Relaxed surfaces of Ti10Ga3Sb3 (P-62m)

Miller indices refer to the conventional cell with roughly a = 7.8 Å, c = 5.3 Å. A slab's termination, or an adsorbate's site, needn't be the most stable one. Unless it was free, the lattice is the bulk crystal's, which may come from another functional.

A (0001) slab (6 Ga, 6 Sb and 20 Ti atoms), relaxed in r2SCAN with the first 16 atoms held:
32
Lattice="7.8123 0 0 -3.9061 6.7656 0 0 0 23.9386" pbc="T T F"
Ti 3.906 2.255 9.897
Ti 0 4.51 9.897
Ti 1.874 0 11.279
Sb 4.71 0 11.279
Ti -0.937 1.623 11.279
Sb 1.551 2.686 11.279
Sb -2.355 4.079 11.279
Ti 2.969 5.142 11.279
Ti 3.906 2.255 12.66
Ti 0 4.51 12.66
Ga 3.017 0 13.934
Ti 5.857 0 13.934
Ti 0.977 1.693 13.934
Ga -1.509 2.613 13.934
Ga 2.398 4.153 13.934
Ti -2.929 5.073 13.934
Ti 3.906 2.255 7.432
Ti 0 4.51 7.432
Ga 3.038 0 8.501
Ga -1.519 2.631 8.501
Ga 2.387 4.134 8.501
Ti 5.856 0 8.78
Ti 0.978 1.694 8.78
Ti -2.928 5.071 8.78
Ti 3.906 2.255 15.337
Ti 0 4.51 15.337
Ti 1.722 0 16.263
Ti -0.861 1.491 16.263
Ti 3.045 5.275 16.263
Sb 4.711 0 16.76
Sb 1.551 2.686 16.76
Sb -2.355 4.079 16.76

A (10-12) slab (15 Ga, 15 Sb and 50 Ti atoms), relaxed in r2SCAN:
80
Lattice="7.8123 0 0 0 14.5359 0 0 0 26.5489" pbc="T T F"
Sb 1.476 1.361 7.162
Ga 2.46 8.535 7.443
Sb 4.768 13.398 7.844
Ti 3.885 10.746 7.887
Ti 0.037 3.568 7.97
Ga 6.869 6.121 8.193
Ti 7.13 0.211 8.395
Ti 4.516 7.327 8.448
Ti 1.864 6.27 8.515
Ti 7.808 8.576 8.603
Ti 1.99 13.673 8.592
Ti 3.893 1.452 8.705
Sb 1.448 10.997 9.003
Ti 4.918 4.599 9.144
Ga 2.422 3.767 9.193
Ti 6.809 12.14 9.236
Ga 6.293 2.343 9.747
Sb 5.505 9.692 9.728
Ti 1.026 1.517 10.165
Ti 0.034 4.612 10.28
Ti 2.968 8.807 10.318
Ti 3.861 11.942 10.334
Ti 5.76 14.418 10.74
Ga 3.029 0.002 10.856
Ti 5.772 7.235 10.907
Sb 0.791 7.257 10.865
Ti 3.92 2.551 11.106
Ti 3.071 5.799 11.238
Ti 0.046 9.904 11.207
Ti 0.909 13.029 11.353
Ga 6.274 12.073 11.816
Sb 5.5 4.712 11.852
Sb 1.587 3.474 12.273
Ga 2.403 10.698 12.313
Ti 6.924 2.418 12.659
Ti 4.897 9.793 12.653
Ti 3.897 12.902 12.782
Ti 0.025 5.647 12.931
Ti 1.897 0.97 13.274
Sb 4.723 0.97 13.274
Ti 2.01 8.238 13.274
Ga 6.967 8.238 13.274
Ti 0.025 10.829 13.618
Ti 3.897 3.574 13.767
Ti 4.897 6.683 13.896
Ti 6.924 14.058 13.89
Ga 2.403 5.778 14.236
Sb 1.587 13.001 14.275
Ga 6.274 4.402 14.733
Sb 5.5 11.764 14.697
Ti 0.909 3.447 15.196
Ti 0.046 6.572 15.342
Ti 3.071 10.677 15.311
Ti 3.92 13.925 15.443
Ti 5.772 9.241 15.642
Ga 3.029 1.937 15.692
Sb 0.791 9.218 15.684
Ti 5.76 2.058 15.809
Ti 3.861 4.533 16.215
Ti 2.968 7.668 16.231
Ti 0.034 11.863 16.269
Ti 1.026 0.423 16.384
Sb 5.505 6.784 16.82
Ga 6.293 14.133 16.802
Ti 6.809 4.336 17.313
Ti 4.918 11.876 17.405
Ga 2.422 12.708 17.356
Sb 1.448 5.479 17.546
Ti 3.893 0.487 17.844
Ti 7.808 7.9 17.946
Ti 1.99 2.803 17.957
Ti 1.864 10.206 18.034
Ti 4.516 9.148 18.101
Ti 7.13 1.729 18.154
Ga 6.869 10.354 18.356
Ti 0.037 12.908 18.579
Sb 4.768 3.078 18.705
Ti 3.885 5.73 18.662
Ga 2.46 7.941 19.106
Sb 1.476 0.579 19.386

A (10-10) slab (6 Ga, 6 Sb and 20 Ti atoms), relaxed in r2SCAN:
32
Lattice="5.3101 0 0 0 7.8123 0 0 0 26.8384" pbc="T T F"
Sb 2.655 6.323 7.149
Ga 0 1.611 7.504
Ti 1.287 3.945 7.806
Ti 4.023 3.945 7.806
Ti 2.655 0.901 8.433
Ti 0 6.887 8.528
Sb 2.655 3.078 10.034
Ti 2.655 5.938 9.96
Ti 0 1.912 10.101
Ga 0 4.775 10.054
Ti 2.655 0.92 11.67
Ti 0 6.828 11.722
Ti 1.274 3.862 12.3
Ti 4.036 3.862 12.3
Ga 0 1.479 12.676
Sb 2.655 6.231 12.679
Sb 2.655 2.325 14.159
Ga 0 5.385 14.162
Ti 1.274 7.768 14.538
Ti 4.036 7.768 14.538
Ti 0 2.922 15.117
Ti 2.655 4.827 15.169
Ti 0 5.818 16.738
Ga 0 0.869 16.784
Sb 2.655 6.984 16.805
Ti 2.655 2.032 16.879
Ti 0 2.981 18.311
Ti 2.655 4.807 18.406
Ti 1.287 0.039 19.033
Ti 4.023 0.039 19.033
Ga 0 5.517 19.334
Sb 2.655 2.417 19.69

A (11-22) slab (15 Ga, 15 Sb and 50 Ti atoms), relaxed in r2SCAN with the first 22 atoms held:
80
Lattice="9.4461 0 0 0 13.5313 0 0 0 24.7273" pbc="T T F"
Ti 5.498 5.142 10.763
Ga 0.735 6.766 10.79
Ti 5.498 8.389 10.763
Sb 4.058 0 11.742
Ti 8.638 1.693 11.839
Ti 8.638 11.838 11.839
Sb 3.44 4.079 12.161
Sb 3.44 9.452 12.161
Ti 0.716 4.51 12.343
Ti 3.173 6.766 12.343
Ti 0.716 9.021 12.343
Ti 5.5 2.255 12.432
Ti 7.832 6.766 12.386
Ti 5.5 11.276 12.432
Ga 7.463 4.153 12.637
Ga 7.463 9.378 12.637
Ga 6.951 0 12.986
Ti 2.268 1.623 12.959
Ti 2.268 11.908 12.959
Sb 0.827 6.766 13.937
Ti 5.407 5.073 14.035
Ti 5.407 8.459 14.035
Sb 0.847 0 7.213
Sb 0.416 4.122 7.469
Sb 0.416 9.41 7.469
Ti 5.709 1.724 7.758
Ti 5.709 11.807 7.758
Ti 7.104 4.314 7.925
Ti 7.104 9.217 7.925
Ti 2.38 2.182 7.989
Ti 2.38 11.349 7.989
Ga 4.431 4.1 8.144
Ga 4.431 9.431 8.144
Ti 0.344 6.766 8.248
Ga 3.904 0 8.534
Ti 8.688 1.714 8.602
Ti 8.688 11.817 8.602
Ti 4.388 6.766 8.704
Sb 7.171 6.766 9.227
Ti 2.342 5.001 9.638
Ti 2.342 8.531 9.638
Ti 6.408 0 10.089
Ti 3.916 2.231 10.087
Sb 6.681 2.721 10.077
Ti 8.744 4.569 10.145
Ti 8.744 8.962 10.145
Sb 6.681 10.81 10.077
Ti 3.916 11.3 10.087
Ti 1.517 0 10.154
Ga 1.218 2.598 10.426
Ga 1.218 10.933 10.426
Sb 0.192 2.691 14.332
Sb 0.192 10.84 14.332
Ti 9.424 0 14.529
Ti 2.282 4.532 14.628
Ti 2.282 8.999 14.628
Ti 4.627 0 14.664
Ti 6.898 2.221 14.684
Ga 4.21 2.648 14.72
Ga 4.21 10.883 14.72
Ti 6.898 11.31 14.684
Ti 8.459 5.111 15.174
Ti 8.459 8.42 15.174
Ga 3.767 6.766 15.309
Ti 2.211 1.664 16.092
Ti 6.31 6.766 16.133
Ti 2.211 11.867 16.092
Sb 7.216 0 16.518
Ti 1.433 6.766 16.61
Ti 3.782 4.429 16.705
Ti 3.782 9.102 16.705
Ti 8.723 2.385 16.876
Ti 8.723 11.147 16.876
Ti 5.013 1.626 16.957
Sb 6.521 4.103 16.954
Sb 6.521 9.428 16.954
Ti 5.013 11.906 16.957
Ga 1.19 4.125 17.069
Ga 1.19 9.406 17.069
Ga 0.551 0 17.284
